Relaxed structures from a DFT study of the etch step (*C)3SiH + O(g) → (*C)3Si• + OH(g) (O• taking H) on 4H-SiC(0001), with one H on each top Si atom

They can include metastable forms, forms that only their symmetry keeps from distorting, and reference structures, such as a clean host or a free molecule. Many lattices were held, and may come from another functional. Learned potentials proposed many of the starting structures, and made any amorphous part.

A slab (48 C, 24 H, 1 O and 48 Si atoms, net moment 2 μB), relaxed in r2SCAN+rVV10 with the first 36 atoms held:
121
Lattice="10.6518 0 0 -5.3259 9.2248 0 0 0 25" pbc="T T F"
H 0 0 6
H 5.326 0 6
H 2.663 1.537 6
H 7.989 1.537 6
H 0 3.075 6
H 5.326 3.075 6
H -2.663 4.612 6
H 2.663 4.612 6
H 0 6.15 6
H 5.326 6.15 6
H -2.663 7.687 6
H 2.663 7.687 6
C 0 0 7.098
C 5.326 0 7.098
C 2.663 1.537 7.098
C 7.989 1.537 7.098
C 0 3.075 7.098
C 5.326 3.075 7.098
C -2.663 4.612 7.098
C 2.663 4.612 7.098
C 0 6.15 7.098
C 5.326 6.15 7.098
C -2.663 7.687 7.098
C 2.663 7.687 7.098
Si 3.551 0 7.729
Si 8.877 0 7.729
Si 0.888 1.537 7.729
Si 6.214 1.537 7.729
Si -1.775 3.075 7.729
Si 3.551 3.075 7.729
Si 0.888 4.612 7.729
Si 6.213 4.612 7.729
Si -1.775 6.15 7.729
Si 3.551 6.15 7.729
Si -4.438 7.687 7.729
Si 0.888 7.687 7.729
C 3.551 0.001 9.617
C 8.877 0 9.617
C 0.888 1.538 9.617
C 6.214 1.537 9.617
C -1.775 3.075 9.617
C 3.55 3.075 9.617
C 0.887 4.612 9.617
C 6.214 4.612 9.617
C -1.776 6.15 9.617
C 3.55 6.15 9.617
C -4.438 7.687 9.617
C 0.887 7.687 9.617
Si 0 0 10.247
Si 5.326 0 10.248
Si 2.663 1.538 10.248
Si 7.989 1.537 10.248
Si 0 3.074 10.247
Si 5.326 3.075 10.246
Si -2.663 4.612 10.246
Si 2.662 4.613 10.247
Si 5.325 6.15 10.245
Si 0 6.15 10.248
Si -2.662 7.688 10.245
Si 2.662 7.687 10.246
C 0.001 0 12.132
C 5.326 0.001 12.133
C 2.663 1.538 12.132
C 7.99 1.537 12.132
C -0.001 3.074 12.132
C 5.326 3.075 12.131
C -2.663 4.611 12.131
C 2.661 4.613 12.132
C 5.325 6.149 12.131
C -0.001 6.151 12.132
C -2.662 7.689 12.13
C 2.662 7.686 12.131
Si 1.776 0.001 12.768
Si 7.101 0 12.769
Si -0.887 1.537 12.769
Si 4.438 1.538 12.769
Si 1.775 3.075 12.769
Si 7.101 3.073 12.764
Si -0.887 4.612 12.765
Si 4.436 4.61 12.762
Si 1.774 6.15 12.769
Si -3.549 6.151 12.757
Si -0.888 7.688 12.768
Si 4.437 7.689 12.762
C 1.775 0 14.66
C 7.101 -0.001 14.66
C -0.888 1.538 14.661
C 4.438 1.537 14.66
C 1.775 3.075 14.66
C 7.097 3.068 14.661
C -0.881 4.612 14.662
C 4.434 4.605 14.659
C 1.775 6.15 14.661
C -3.546 6.157 14.658
C -0.888 7.688 14.66
C 4.433 7.695 14.659
Si 5.322 6.15 15.241
Si 0.002 0.003 15.283
Si 5.326 0 15.279
Si 2.663 1.538 15.279
Si 7.99 1.534 15.281
Si 0.002 3.073 15.282
Si 5.324 3.071 15.285
Si 2.659 4.612 15.283
Si 7.989 4.61 15.261
Si 0.001 6.152 15.282
Si -2.66 7.693 15.283
Si 2.659 7.687 15.282
H 2.662 1.537 16.768
H 7.989 1.533 16.77
H 0.004 3.073 16.771
H 5.323 3.074 16.773
H 2.664 4.612 16.772
H 0.002 6.153 16.771
H -2.663 7.689 16.772
H 2.663 7.687 16.771
H -5.325 9.224 16.771
H -0.001 9.224 16.768
H 5.505 5.971 17.82
H 6.514 5.378 18.795
O 5.647 5.795 18.764
